Relaxed crystal structures

BaMnO2 (P41212), relaxed in r2SCAN:
{"group": "P4_12_12", "cell": {"a": 5.523, "c": 8.803}, "sites": [["Ba", "4a", 0.7269, 0.7269, 0], ["Mn", "4a", 0.2849, 0.2849, 0], ["O", "8b", 0.2493, 0.1508, 0.212]]}

Ba3Mn3O7 (C2/c), relaxed in r2SCAN:
{"group": "C2/c", "cell": {"a": 5.714, "b": 9.728, "c": 13.649, "beta": 90.25}, "sites": [["Ba", "4e", 0, 0.0021, 0.25], ["Ba", "8f", 0.0047, 0.3331, 0.5953], ["Mn", "4a", 0, 0, 0], ["Mn", "8f", 0.0141, 0.3276, 0.3431], ["O", "4e", 0, 0.4777, 0.25], ["O", "8f", 0.0043, 0.1681, 0.0733], ["O", "8f", 0.2344, 0.2587, 0.2347], ["O", "8f", 0.2429, 0.4263, 0.4235]]}

Ba3Fe3O7 (C2/c), relaxed in r2SCAN:
{"group": "C2/c", "cell": {"a": 5.827, "b": 9.916, "c": 13.627, "beta": 87.85}, "sites": [["Ba", "4e", 0, 0.0079, 0.25], ["Ba", "8f", -0.0036, 0.334, 0.5967], ["Fe", "4a", 0, 0, 0], ["Fe", "8f", 0.0466, 0.3269, 0.341], ["O", "4e", 0, 0.4827, 0.25], ["O", "8f", 0.0156, 0.1712, 0.0739], ["O", "8f", 0.244, 0.2593, 0.2432], ["O", "8f", 0.2419, 0.4277, 0.4271]]}

BaCu3O4 (P4/mmm), relaxed in r2SCAN:
{"group": "P4/mmm", "cell": {"a": 5.494, "c": 3.961}, "sites": [["Ba", "1d", 0.5, 0.5, 0.5], ["Cu", "1a", 0, 0, 0], ["Cu", "2f", 0, 0.5, 0], ["O", "4j", 0.2451, 0.2451, 0]]}

Ba2Ni2O5 (C2), relaxed in r2SCAN:
{"group": "C2", "cell": {"a": 5.661, "b": 9.742, "c": 13.583, "beta": 89.56}, "sites": [["Ba", "2a", 0, 0, 0], ["Ba", "2b", 0, 0.0018, 0.5], ["Ba", "4c", 0.0135, 0.3247, 0.1626], ["Ba", "4c", 0.0061, 0.6601, 0.3386], ["Ni", "4c", -0.0006, 0.6782, 0.0965], ["Ni", "4c", -0.019, 0.0069, 0.2401], ["Ni", "4c", 0.0309, 0.322, 0.4102], ["O", "4c", 0.217, 0.7391, -0.0016], ["O", "4c", 0.0305, 0.836, 0.1826], ["O", "4c", 0.2357, 0.5759, 0.1549], ["O", "4c", 0.7666, 0.5692, 0.1642], ["O", "4c", 0.0235, 0.1688, 0.3251], ["O", "4c", 0.7607, 0.9224, 0.3333], ["O", "2b", 0, 0.4703, 0.5], ["O", "4c", 0.2282, 0.2569, 0.5185]]}
